Relaxed structures from a DFT study of these cases:
- a 2-atom Bi cluster on Si(100)-(2×1), with one H on each dimer atom
- a single Bi adatom on Si(100)-(2×1), with one H on each dimer atom
- a 3-atom Bi cluster on Si(100)-(2×1), with one H on each dimer atom
- a 4-atom Bi cluster on Si(100)-(2×1), with one H on each dimer atom
- a 5-atom Bi cluster on Si(100)-(2×1), with one H on each dimer atom
- a 6-atom Bi cluster on Si(100)-(2×1), with one H on each dimer atom

They can include metastable forms and reference structures, such as a clean host or a free molecule. Learned potentials proposed many of the starting structures, and made any amorphous part.

A slab (Bi4H24Si56), relaxed in rev-vdW-DF2 with the first 32 atoms held:
84
Lattice="10.8715 0 0 0 10.8715 0 0 0 28.8" pbc="T T F"
H 0.804 0.807 2.006
H 6.238 0.805 2
H 1.911 1.913 2.006
H 7.349 1.916 2
H 3.522 3.525 2.006
H 8.956 3.523 2
H 4.629 4.631 2.006
H 10.066 4.633 2
H 0.802 6.241 2
H 6.24 6.243 2.006
H 7.347 7.349 2.006
H 1.913 7.351 2
H 3.52 8.959 2
H 8.958 8.961 2.006
H 4.631 10.069 2
H 10.064 10.067 2.006
Si -0.001 0.001 2.928
Si 5.434 0.001 2.928
Si 2.716 2.719 2.928
Si 8.152 2.719 2.928
Si -0.001 5.437 2.928
Si 5.434 5.437 2.928
Si 2.716 8.155 2.928
Si 8.152 8.155 2.928
Si 4.076 1.36 4.287
Si 9.511 1.36 4.287
Si 1.358 4.078 4.287
Si 6.793 4.078 4.287
Si 4.076 6.796 4.287
Si 9.511 6.796 4.287
Si 1.358 9.514 4.287
Si 6.793 9.514 4.287
Si 8.128 0.022 5.652
Si 5.456 2.695 5.652
Si 10.849 2.741 5.654
Si 8.174 5.415 5.654
Si 2.696 5.461 5.652
Si 0.023 8.134 5.652
Si 5.412 8.178 5.656
Si 2.74 10.85 5.656
Si 1.358 1.36 6.942
Si 4.076 4.078 6.935
Si 6.793 6.796 6.942
Si 9.511 9.514 6.935
Si 6.785 1.352 7.097
Si 9.511 4.078 7.098
Si 1.366 6.804 7.097
Si 4.075 9.514 7.106
Si 2.72 2.721 8.264
Si 5.431 5.435 8.264
Si 8.154 8.158 8.264
Si 10.869 10.869 8.264
Si 8.144 2.71 8.494
Si 0.007 5.446 8.494
Si 2.721 8.159 8.522
Si 5.431 10.869 8.521
Si 9.573 1.286 9.749
Si 1.432 4.017 9.749
Si 6.719 4.139 9.749
Si 9.451 6.871 9.749
Si 3.995 1.436 9.773
Si 4.156 6.72 9.774
Si 6.87 9.434 9.773
Si 1.282 9.594 9.774
Si 2.173 0.546 10.982
Si 0.473 2.245 10.965
Si 4.932 3.225 10.994
Si 3.22 4.931 10.994
Si 7.679 5.911 10.965
Si 5.979 7.611 10.982
Si 10.364 8.658 10.994
Si 8.659 10.37 10.994
H 2.505 0.215 12.406
H 0.094 2.625 12.37
H 5.321 2.847 12.399
H 2.831 5.308 12.399
H 8.059 5.532 12.37
H 5.648 7.943 12.406
H 10.741 8.269 12.399
H 8.281 10.759 12.399
Bi 3.005 8.444 13.953
Bi 5.132 10.572 13.972
Bi 5.123 8.434 16.079
Bi 2.99 10.566 16.074

A slab (Bi5H24Si56, net moment 1 μB), relaxed in r2SCAN+rVV10 with the first 32 atoms held:
85
Lattice="10.8715 0 0 0 10.8715 0 0 0 28.8" pbc="T T F"
H 0.804 0.807 2.006
H 6.238 0.805 2
H 1.911 1.913 2.006
H 7.349 1.916 2
H 3.522 3.525 2.006
H 8.956 3.523 2
H 4.629 4.631 2.006
H 10.066 4.633 2
H 0.802 6.241 2
H 6.24 6.243 2.006
H 7.347 7.349 2.006
H 1.913 7.351 2
H 3.52 8.959 2
H 8.958 8.961 2.006
H 4.631 10.069 2
H 10.064 10.067 2.006
Si -0.001 0.001 2.928
Si 5.434 0.001 2.928
Si 2.716 2.719 2.928
Si 8.152 2.719 2.928
Si -0.001 5.437 2.928
Si 5.434 5.437 2.928
Si 2.716 8.155 2.928
Si 8.152 8.155 2.928
Si 4.076 1.36 4.287
Si 9.511 1.36 4.287
Si 1.358 4.078 4.287
Si 6.793 4.078 4.287
Si 4.076 6.796 4.287
Si 9.511 6.796 4.287
Si 1.358 9.514 4.287
Si 6.793 9.514 4.287
Si 8.13 0.025 5.644
Si 5.458 2.697 5.644
Si 10.847 2.74 5.644
Si 8.174 5.413 5.644
Si 2.694 5.463 5.643
Si 0.023 8.133 5.644
Si 5.41 8.178 5.644
Si 2.74 10.848 5.644
Si 1.356 1.356 6.919
Si 4.077 4.083 6.916
Si 6.79 6.795 6.918
Si 9.514 9.515 6.918
Si 6.794 1.36 7.083
Si 9.51 4.076 7.083
Si 1.361 6.799 7.085
Si 4.074 9.511 7.087
Si 2.717 2.721 8.223
Si 5.433 5.439 8.24
Si 8.15 8.156 8.227
Si 0 10.869 8.243
Si 5.435 0 8.481
Si 8.152 2.718 8.486
Si 0 5.437 8.478
Si 2.717 8.155 8.496
Si 9.587 1.285 9.731
Si 4.001 1.44 9.711
Si 1.432 4.001 9.715
Si 6.717 4.152 9.729
Si 4.153 6.722 9.741
Si 9.431 6.868 9.713
Si 6.87 9.438 9.722
Si 1.284 9.588 9.745
Si 2.212 0.527 10.934
Si 0.503 2.22 10.945
Si 4.929 3.217 10.946
Si 3.224 4.916 10.935
Si 7.653 5.939 10.944
Si 5.956 7.646 10.946
Si 10.346 8.657 10.938
Si 8.652 10.369 10.949
H 2.615 0.197 12.333
H 0.136 2.601 12.342
H 5.297 2.837 12.343
H 2.834 5.269 12.338
H 8.038 5.568 12.338
H 5.606 8.03 12.348
H 10.688 8.254 12.339
H 8.275 10.736 12.347
Bi 2.563 8.248 13.583
Bi 1.072 10.274 15.194
Bi 2.707 5.818 15.349
Bi 3.948 10.439 15.385
Bi 4.95 7.551 15.642

A slab (Bi5H24Si56, net moment 1 μB), relaxed in r2SCAN+rVV10 with the first 32 atoms held:
85
Lattice="10.8715 0 0 0 10.8715 0 0 0 28.8" pbc="T T F"
H 0.804 0.807 2.006
H 6.238 0.805 2
H 1.911 1.913 2.006
H 7.349 1.916 2
H 3.522 3.525 2.006
H 8.956 3.523 2
H 4.629 4.631 2.006
H 10.066 4.633 2
H 0.802 6.241 2
H 6.24 6.243 2.006
H 7.347 7.349 2.006
H 1.913 7.351 2
H 3.52 8.959 2
H 8.958 8.961 2.006
H 4.631 10.069 2
H 10.064 10.067 2.006
Si -0.001 0.001 2.928
Si 5.434 0.001 2.928
Si 2.716 2.719 2.928
Si 8.152 2.719 2.928
Si -0.001 5.437 2.928
Si 5.434 5.437 2.928
Si 2.716 8.155 2.928
Si 8.152 8.155 2.928
Si 4.076 1.36 4.287
Si 9.511 1.36 4.287
Si 1.358 4.078 4.287
Si 6.793 4.078 4.287
Si 4.076 6.796 4.287
Si 9.511 6.796 4.287
Si 1.358 9.514 4.287
Si 6.793 9.514 4.287
Si 8.13 0.024 5.643
Si 5.458 2.696 5.644
Si 10.847 2.741 5.643
Si 8.175 5.413 5.643
Si 2.694 5.462 5.643
Si 0.023 8.132 5.644
Si 5.41 8.178 5.643
Si 2.74 10.849 5.644
Si 1.356 1.357 6.918
Si 4.076 4.081 6.916
Si 6.791 6.795 6.917
Si 9.514 9.515 6.918
Si 6.794 1.359 7.083
Si 9.512 4.077 7.083
Si 1.36 6.799 7.085
Si 4.073 9.511 7.086
Si 2.716 2.721 8.226
Si 5.435 5.437 8.237
Si 8.151 8.155 8.227
Si 0.001 10.87 8.241
Si 5.434 -0.001 8.48
Si 8.154 2.717 8.483
Si 0 5.438 8.479
Si 2.716 8.156 8.494
Si 9.587 1.284 9.729
Si 4 1.438 9.714
Si 1.432 4.001 9.719
Si 6.72 4.151 9.725
Si 4.153 6.719 9.735
Si 9.434 6.872 9.715
Si 6.871 9.439 9.72
Si 1.282 9.589 9.743
Si 2.211 0.523 10.938
Si 0.504 2.218 10.945
Si 4.934 3.215 10.942
Si 3.23 4.913 10.935
Si 7.657 5.936 10.941
Si 5.959 7.64 10.935
Si 10.349 8.66 10.94
Si 8.654 10.367 10.946
H 2.607 0.186 12.339
H 0.134 2.598 12.342
H 5.304 2.837 12.338
H 2.848 5.271 12.338
H 8.035 5.567 12.337
H 5.604 8.02 12.339
H 10.689 8.264 12.341
H 8.274 10.738 12.342
Bi 2.765 8.144 13.63
Bi 1.641 5.942 15.309
Bi 4.904 9.434 15.268
Bi 0.242 8.431 15.572
Bi 2.329 10.663 15.553

A slab (Bi5H24Si56, net moment 1 μB), relaxed in r2SCAN+rVV10 with the first 32 atoms held:
85
Lattice="10.8715 0 0 0 10.8715 0 0 0 28.8" pbc="T T F"
H 0.804 0.807 2.006
H 6.238 0.805 2
H 1.911 1.913 2.006
H 7.349 1.916 2
H 3.522 3.525 2.006
H 8.956 3.523 2
H 4.629 4.631 2.006
H 10.066 4.633 2
H 0.802 6.241 2
H 6.24 6.243 2.006
H 7.347 7.349 2.006
H 1.913 7.351 2
H 3.52 8.959 2
H 8.958 8.961 2.006
H 4.631 10.069 2
H 10.064 10.067 2.006
Si -0.001 0.001 2.928
Si 5.434 0.001 2.928
Si 2.716 2.719 2.928
Si 8.152 2.719 2.928
Si -0.001 5.437 2.928
Si 5.434 5.437 2.928
Si 2.716 8.155 2.928
Si 8.152 8.155 2.928
Si 4.076 1.36 4.287
Si 9.511 1.36 4.287
Si 1.358 4.078 4.287
Si 6.793 4.078 4.287
Si 4.076 6.796 4.287
Si 9.511 6.796 4.287
Si 1.358 9.514 4.287
Si 6.793 9.514 4.287
Si 8.129 0.025 5.641
Si 5.455 2.698 5.644
Si 10.847 2.745 5.647
Si 8.177 5.415 5.645
Si 2.693 5.457 5.644
Si 0.022 8.125 5.64
Si 5.413 8.177 5.645
Si 2.739 10.854 5.644
Si 1.36 1.367 6.923
Si 4.072 4.076 6.924
Si 6.798 6.796 6.922
Si 9.51 9.507 6.907
Si 6.798 1.369 7.079
Si 9.513 4.084 7.091
Si 1.349 6.782 7.083
Si 4.075 9.516 7.08
Si 5.439 5.432 8.233
Si 8.158 8.156 8.238
Si 10.869 10.863 8.215
Si 2.711 2.728 8.254
Si 5.44 0.012 8.471
Si 8.153 2.727 8.487
Si 10.867 5.433 8.511
Si 2.709 8.145 8.463
Si 9.59 1.277 9.701
Si 4.015 1.439 9.723
Si 6.719 4.158 9.743
Si 4.142 6.72 9.703
Si 6.866 9.452 9.713
Si 1.283 9.576 9.7
Si 1.424 3.998 9.774
Si 9.436 6.88 9.75
Si 2.243 0.467 10.916
Si 0.532 2.139 10.925
Si 7.61 5.986 10.94
Si 5.908 7.678 10.92
Si 10.362 8.688 10.943
Si 8.652 10.382 10.934
Si 4.928 3.228 10.962
Si 3.233 4.943 10.954
H 2.601 0.085 12.316
H 0.149 2.37 12.341
H 2.897 5.378 12.348
H 5.53 8.048 12.317
H 10.748 8.351 12.347
H 8.28 10.769 12.33
H 5.303 2.851 12.359
H 7.918 5.663 12.369
Bi 10.793 5.325 13.416
Bi 8.591 3.289 13.852
Bi 1.981 3.487 14.584
Bi 9.206 5.225 15.996
Bi 10.468 2.467 16.078

A slab (Bi5H24Si56, net moment 1 μB), relaxed in r2SCAN+rVV10 with the first 32 atoms held:
85
Lattice="10.8715 0 0 0 10.8715 0 0 0 28.8" pbc="T T F"
H 0.804 0.807 2.006
H 6.238 0.805 2
H 1.911 1.913 2.006
H 7.349 1.916 2
H 3.522 3.525 2.006
H 8.956 3.523 2
H 4.629 4.631 2.006
H 10.066 4.633 2
H 0.802 6.241 2
H 6.24 6.243 2.006
H 7.347 7.349 2.006
H 1.913 7.351 2
H 3.52 8.959 2
H 8.958 8.961 2.006
H 4.631 10.069 2
H 10.064 10.067 2.006
Si -0.001 0.001 2.928
Si 5.434 0.001 2.928
Si 2.716 2.719 2.928
Si 8.152 2.719 2.928
Si -0.001 5.437 2.928
Si 5.434 5.437 2.928
Si 2.716 8.155 2.928
Si 8.152 8.155 2.928
Si 4.076 1.36 4.287
Si 9.511 1.36 4.287
Si 1.358 4.078 4.287
Si 6.793 4.078 4.287
Si 4.076 6.796 4.287
Si 9.511 6.796 4.287
Si 1.358 9.514 4.287
Si 6.793 9.514 4.287
Si 8.131 0.024 5.645
Si 5.457 2.699 5.644
Si 10.847 2.741 5.642
Si 8.172 5.415 5.642
Si 2.694 5.463 5.645
Si 0.024 8.134 5.645
Si 5.41 8.177 5.644
Si 2.74 10.844 5.641
Si 1.355 1.351 6.911
Si 4.079 4.086 6.921
Si 6.789 6.794 6.92
Si 9.516 9.515 6.922
Si 6.792 1.36 7.082
Si 9.511 4.082 7.078
Si 1.364 6.804 7.088
Si 4.068 9.505 7.086
Si 2.716 2.712 8.214
Si 5.429 5.449 8.25
Si 8.153 8.153 8.229
Si 0.005 10.87 8.245
Si 8.153 2.723 8.476
Si -0.001 5.444 8.474
Si 2.716 8.157 8.511
Si 5.428 10.865 8.474
Si 9.584 1.294 9.719
Si 3.998 1.431 9.708
Si 1.431 3.998 9.692
Si 6.724 4.154 9.722
Si 9.438 6.872 9.723
Si 6.865 9.437 9.713
Si 4.146 6.726 9.77
Si 1.284 9.595 9.762
Si 2.203 0.543 10.948
Si 0.495 2.236 10.934
Si 4.939 3.206 10.926
Si 3.227 4.888 10.916
Si 7.659 5.935 10.948
Si 10.333 8.679 10.943
Si 8.638 10.384 10.932
Si 5.966 7.647 10.954
H 0.125 2.628 12.329
H 5.3 2.831 12.328
H 2.817 5.158 12.32
H 8.041 5.564 12.345
H 8.259 10.754 12.329
H 2.588 0.217 12.354
H 5.655 8.051 12.363
H 10.638 8.309 12.363
Bi 2.671 8.051 13.161
Bi 0.558 6.492 14.596
Bi 4.512 6.517 14.968
Bi 2.518 4.262 15.188
Bi 2.322 6.536 17.062

A slab (Bi5H24Si56, net moment 1 μB), relaxed in PBEsol with the first 32 atoms held:
85
Lattice="10.8715 0 0 0 10.8715 0 0 0 28.8" pbc="T T F"
H 0.804 0.807 2.006
H 6.238 0.805 2
H 1.911 1.913 2.006
H 7.349 1.916 2
H 3.522 3.525 2.006
H 8.956 3.523 2
H 4.629 4.631 2.006
H 10.066 4.633 2
H 0.802 6.241 2
H 6.24 6.243 2.006
H 7.347 7.349 2.006
H 1.913 7.351 2
H 3.52 8.959 2
H 8.958 8.961 2.006
H 4.631 10.069 2
H 10.064 10.067 2.006
Si -0.001 0.001 2.928
Si 5.434 0.001 2.928
Si 2.716 2.719 2.928
Si 8.152 2.719 2.928
Si -0.001 5.437 2.928
Si 5.434 5.437 2.928
Si 2.716 8.155 2.928
Si 8.152 8.155 2.928
Si 4.076 1.36 4.287
Si 9.511 1.36 4.287
Si 1.358 4.078 4.287
Si 6.793 4.078 4.287
Si 4.076 6.796 4.287
Si 9.511 6.796 4.287
Si 1.358 9.514 4.287
Si 6.793 9.514 4.287
Si 8.129 0.025 5.64
Si 5.459 2.696 5.64
Si 10.846 2.742 5.64
Si 8.176 5.412 5.64
Si 2.692 5.463 5.639
Si 0.024 8.131 5.64
Si 5.41 8.179 5.64
Si 2.742 10.847 5.641
Si 1.357 1.357 6.911
Si 4.077 4.082 6.908
Si 6.791 6.795 6.91
Si 9.513 9.515 6.911
Si 6.795 1.36 7.077
Si 9.511 4.076 7.077
Si 1.36 6.798 7.079
Si 4.076 9.512 7.08
Si 2.717 2.723 8.217
Si 5.432 5.439 8.229
Si 8.15 8.156 8.221
Si 0.001 10.869 8.23
Si 5.437 0.001 8.472
Si 8.152 2.719 8.476
Si 0 5.436 8.47
Si 2.719 8.154 8.481
Si 9.588 1.284 9.713
Si 4.002 1.441 9.698
Si 1.433 4.001 9.706
Si 6.717 4.154 9.712
Si 4.151 6.722 9.723
Si 9.432 6.867 9.702
Si 6.87 9.437 9.712
Si 1.289 9.589 9.724
Si 2.211 0.525 10.916
Si 0.509 2.211 10.922
Si 4.925 3.225 10.922
Si 3.227 4.918 10.921
Si 7.644 5.946 10.922
Si 5.951 7.644 10.928
Si 10.352 8.662 10.912
Si 8.662 10.364 10.925
H 2.592 0.188 12.34
H 0.139 2.583 12.333
H 5.293 2.848 12.332
H 8.025 5.574 12.33
H 5.583 8.017 12.346
H 10.711 8.276 12.332
H 8.291 10.73 12.337
H 2.861 5.277 12.351
Bi 2.469 8.281 13.493
Bi 1.011 10.284 15.146
Bi 2.635 5.818 15.192
Bi 3.861 10.415 15.351
Bi 4.851 7.537 15.523

A slab (Bi5H24Si56, net moment 1 μB), relaxed in rev-vdW-DF2 with the first 32 atoms held:
85
Lattice="10.8715 0 0 0 10.8715 0 0 0 28.8" pbc="T T F"
H 0.804 0.807 2.006
H 6.238 0.805 2
H 1.911 1.913 2.006
H 7.349 1.916 2
H 3.522 3.525 2.006
H 8.956 3.523 2
H 4.629 4.631 2.006
H 10.066 4.633 2
H 0.802 6.241 2
H 6.24 6.243 2.006
H 7.347 7.349 2.006
H 1.913 7.351 2
H 3.52 8.959 2
H 8.958 8.961 2.006
H 4.631 10.069 2
H 10.064 10.067 2.006
Si -0.001 0.001 2.928
Si 5.434 0.001 2.928
Si 2.716 2.719 2.928
Si 8.152 2.719 2.928
Si -0.001 5.437 2.928
Si 5.434 5.437 2.928
Si 2.716 8.155 2.928
Si 8.152 8.155 2.928
Si 4.076 1.36 4.287
Si 9.511 1.36 4.287
Si 1.358 4.078 4.287
Si 6.793 4.078 4.287
Si 4.076 6.796 4.287
Si 9.511 6.796 4.287
Si 1.358 9.514 4.287
Si 6.793 9.514 4.287
Si 8.131 0.024 5.653
Si 5.457 2.697 5.654
Si 10.848 2.74 5.654
Si 8.174 5.414 5.654
Si 2.695 5.462 5.652
Si 0.022 8.133 5.654
Si 5.41 8.177 5.654
Si 2.739 10.849 5.654
Si 1.356 1.356 6.939
Si 4.077 4.083 6.936
Si 6.79 6.795 6.938
Si 9.513 9.515 6.939
Si 6.795 1.36 7.099
Si 9.511 4.077 7.099
Si 1.361 6.799 7.101
Si 4.074 9.511 7.103
Si 2.717 2.722 8.252
Si 5.433 5.439 8.269
Si 8.15 8.156 8.257
Si -0.001 10.87 8.272
Si 5.436 0 8.505
Si 8.152 2.718 8.511
Si 0.001 5.438 8.502
Si 2.718 8.154 8.52
Si 4.003 1.44 9.745
Si 9.433 6.866 9.749
Si 9.585 1.287 9.767
Si 1.431 4.003 9.751
Si 6.719 4.151 9.765
Si 4.152 6.722 9.776
Si 6.868 9.439 9.759
Si 1.286 9.588 9.778
Si 2.215 0.526 10.977
Si 0.501 2.224 10.991
Si 4.933 3.214 10.992
Si 3.222 4.918 10.982
Si 7.655 5.937 10.99
Si 5.952 7.648 10.992
Si 10.349 8.656 10.98
Si 8.649 10.373 10.995
H 2.62 0.186 12.383
H 0.127 2.61 12.395
H 5.306 2.827 12.396
H 2.83 5.275 12.394
H 8.047 5.56 12.393
H 5.592 8.04 12.4
H 10.699 8.248 12.389
H 8.267 10.745 12.401
Bi 2.514 8.251 13.679
Bi 1.073 10.324 15.317
Bi 2.717 5.769 15.408
Bi 3.963 10.445 15.47
Bi 4.955 7.52 15.694

A slab (Bi5H24Si56, net moment 1 μB), relaxed in PBEsol with the first 32 atoms held:
85
Lattice="10.8715 0 0 0 10.8715 0 0 0 28.8" pbc="T T F"
H 0.804 0.807 2.006
H 6.238 0.805 2
H 1.911 1.913 2.006
H 7.349 1.916 2
H 3.522 3.525 2.006
H 8.956 3.523 2
H 4.629 4.631 2.006
H 10.066 4.633 2
H 0.802 6.241 2
H 6.24 6.243 2.006
H 7.347 7.349 2.006
H 1.913 7.351 2
H 3.52 8.959 2
H 8.958 8.961 2.006
H 4.631 10.069 2
H 10.064 10.067 2.006
Si -0.001 0.001 2.928
Si 5.434 0.001 2.928
Si 2.716 2.719 2.928
Si 8.152 2.719 2.928
Si -0.001 5.437 2.928
Si 5.434 5.437 2.928
Si 2.716 8.155 2.928
Si 8.152 8.155 2.928
Si 4.076 1.36 4.287
Si 9.511 1.36 4.287
Si 1.358 4.078 4.287
Si 6.793 4.078 4.287
Si 4.076 6.796 4.287
Si 9.511 6.796 4.287
Si 1.358 9.514 4.287
Si 6.793 9.514 4.287
Si 8.128 0.026 5.638
Si 5.454 2.697 5.641
Si 10.846 2.745 5.643
Si 8.178 5.413 5.641
Si 2.693 5.458 5.64
Si 0.024 8.124 5.636
Si 5.412 8.179 5.642
Si 2.74 10.854 5.641
Si 1.362 1.368 6.917
Si 4.069 4.074 6.919
Si 6.797 6.795 6.914
Si 9.51 9.507 6.899
Si 6.797 1.367 7.072
Si 9.513 4.082 7.083
Si 1.35 6.782 7.076
Si 4.075 9.517 7.075
Si 5.438 5.431 8.225
Si 8.159 8.155 8.228
Si 0 10.862 8.206
Si 2.707 2.729 8.252
Si 5.438 0.012 8.464
Si 8.152 2.725 8.474
Si 10.87 5.431 8.496
Si 2.711 8.146 8.454
Si 9.589 1.276 9.684
Si 4.014 1.44 9.714
Si 6.719 4.155 9.726
Si 4.143 6.72 9.691
Si 9.441 6.876 9.731
Si 6.868 9.449 9.699
Si 1.285 9.578 9.688
Si 1.416 3.998 9.767
Si 2.236 0.474 10.903
Si 0.529 2.139 10.914
Si 4.923 3.234 10.943
Si 3.232 4.938 10.935
Si 7.615 5.982 10.913
Si 5.918 7.67 10.901
Si 10.359 8.688 10.917
Si 8.657 10.376 10.912
H 2.596 0.093 12.314
H 0.135 2.373 12.347
H 2.893 5.372 12.348
H 5.546 8.038 12.312
H 10.738 8.325 12.333
H 8.29 10.766 12.321
H 5.307 2.868 12.354
H 7.933 5.644 12.358
Bi 10.834 5.401 13.146
Bi 8.646 3.382 13.67
Bi 2.026 3.573 14.285
Bi 9.327 5.333 15.774
Bi 10.57 2.581 15.856

A slab (Bi5H24Si56, net moment 1 μB), relaxed in rev-vdW-DF2 with the first 32 atoms held:
85
Lattice="10.8715 0 0 0 10.8715 0 0 0 28.8" pbc="T T F"
H 0.804 0.807 2.006
H 6.238 0.805 2
H 1.911 1.913 2.006
H 7.349 1.916 2
H 3.522 3.525 2.006
H 8.956 3.523 2
H 4.629 4.631 2.006
H 10.066 4.633 2
H 0.802 6.241 2
H 6.24 6.243 2.006
H 7.347 7.349 2.006
H 1.913 7.351 2
H 3.52 8.959 2
H 8.958 8.961 2.006
H 4.631 10.069 2
H 10.064 10.067 2.006
Si -0.001 0.001 2.928
Si 5.434 0.001 2.928
Si 2.716 2.719 2.928
Si 8.152 2.719 2.928
Si -0.001 5.437 2.928
Si 5.434 5.437 2.928
Si 2.716 8.155 2.928
Si 8.152 8.155 2.928
Si 4.076 1.36 4.287
Si 9.511 1.36 4.287
Si 1.358 4.078 4.287
Si 6.793 4.078 4.287
Si 4.076 6.796 4.287
Si 9.511 6.796 4.287
Si 1.358 9.514 4.287
Si 6.793 9.514 4.287
Si 8.13 0.025 5.651
Si 5.454 2.699 5.654
Si 10.848 2.744 5.656
Si 8.177 5.416 5.655
Si 2.694 5.456 5.653
Si 0.021 8.126 5.65
Si 5.414 8.177 5.655
Si 2.738 10.855 5.654
Si 1.36 1.367 6.943
Si 4.071 4.075 6.944
Si 6.797 6.796 6.942
Si 9.51 9.507 6.928
Si 6.798 1.368 7.095
Si 9.514 4.084 7.106
Si 1.349 6.782 7.099
Si 4.075 9.516 7.097
Si 10.869 10.864 8.245
Si 2.71 2.728 8.285
Si 5.439 5.432 8.261
Si 8.157 8.156 8.268
Si 5.439 0.012 8.496
Si 8.154 2.727 8.51
Si 10.868 5.433 8.534
Si 2.709 8.145 8.488
Si 9.589 1.279 9.737
Si 4.141 6.722 9.739
Si 6.865 9.453 9.75
Si 1.285 9.576 9.736
Si 4.016 1.437 9.761
Si 1.422 3.999 9.81
Si 6.721 4.157 9.774
Si 9.438 6.879 9.785
Si 2.243 0.466 10.966
Si 0.528 2.144 10.975
Si 4.933 3.225 11.005
Si 3.232 4.943 10.998
Si 7.614 5.981 10.984
Si 5.907 7.679 10.968
Si 10.364 8.687 10.988
Si 8.649 10.384 10.98
H 2.609 0.075 12.371
H 0.135 2.395 12.395
H 5.318 2.845 12.41
H 2.893 5.381 12.402
H 7.934 5.639 12.416
H 5.524 8.055 12.373
H 10.756 8.337 12.398
H 8.271 10.779 12.383
Bi 10.825 5.35 13.514
Bi 8.601 3.298 13.96
Bi 2.029 3.492 14.668
Bi 9.243 5.236 16.127
Bi 10.514 2.452 16.182

A slab (Bi6H24Si56), relaxed in r2SCAN+rVV10 with the first 32 atoms held:
86
Lattice="10.8715 0 0 0 10.8715 0 0 0 28.8" pbc="T T F"
H 0.804 0.807 2.006
H 6.238 0.805 2
H 1.911 1.913 2.006
H 7.349 1.916 2
H 3.522 3.525 2.006
H 8.956 3.523 2
H 4.629 4.631 2.006
H 10.066 4.633 2
H 0.802 6.241 2
H 6.24 6.243 2.006
H 7.347 7.349 2.006
H 1.913 7.351 2
H 3.52 8.959 2
H 8.958 8.961 2.006
H 4.631 10.069 2
H 10.064 10.067 2.006
Si -0.001 0.001 2.928
Si 5.434 0.001 2.928
Si 2.716 2.719 2.928
Si 8.152 2.719 2.928
Si -0.001 5.437 2.928
Si 5.434 5.437 2.928
Si 2.716 8.155 2.928
Si 8.152 8.155 2.928
Si 4.076 1.36 4.287
Si 9.511 1.36 4.287
Si 1.358 4.078 4.287
Si 6.793 4.078 4.287
Si 4.076 6.796 4.287
Si 9.511 6.796 4.287
Si 1.358 9.514 4.287
Si 6.793 9.514 4.287
Si 8.13 0.024 5.646
Si 5.457 2.695 5.643
Si 10.848 2.741 5.649
Si 8.172 5.417 5.647
Si 2.695 5.46 5.646
Si 0.023 8.132 5.642
Si 5.411 8.178 5.649
Si 2.74 10.85 5.647
Si 1.359 1.358 6.922
Si 4.076 4.074 6.915
Si 6.792 6.797 6.925
Si 9.516 9.514 6.915
Si 6.789 1.36 7.082
Si 9.509 4.08 7.084
Si 1.358 6.8 7.082
Si 4.074 9.515 7.088
Si 2.72 2.718 8.238
Si 5.428 5.432 8.235
Si 8.158 8.161 8.234
Si 0 10.869 8.239
Si 5.432 0.005 8.491
Si 8.147 2.718 8.483
Si 0 5.442 8.483
Si 2.713 8.157 8.492
Si 9.579 1.284 9.719
Si 4.004 1.438 9.741
Si 1.433 4.01 9.718
Si 6.715 4.148 9.726
Si 4.141 6.717 9.724
Si 9.441 6.874 9.725
Si 6.873 9.448 9.722
Si 1.279 9.585 9.742
Si 2.189 0.529 10.941
Si 0.488 2.23 10.935
Si 7.649 5.94 10.936
Si 5.952 7.638 10.906
Si 4.925 3.235 10.96
Si 3.214 4.932 10.955
Si 10.353 8.664 10.96
Si 8.656 10.374 10.955
H 0.114 2.604 12.332
H 2.816 5.297 12.348
H 8.009 5.58 12.343
H 5.594 8.004 12.3
H 8.287 10.769 12.348
H 2.538 0.18 12.357
H 5.306 2.865 12.357
H 10.722 8.282 12.358
Bi 2.973 8.447 13.84
Bi 5.133 10.607 13.867
Bi 4.953 6.454 14.924
Bi 7.111 8.612 14.95
Bi 3.286 8.101 16.822
Bi 5.439 10.254 16.849
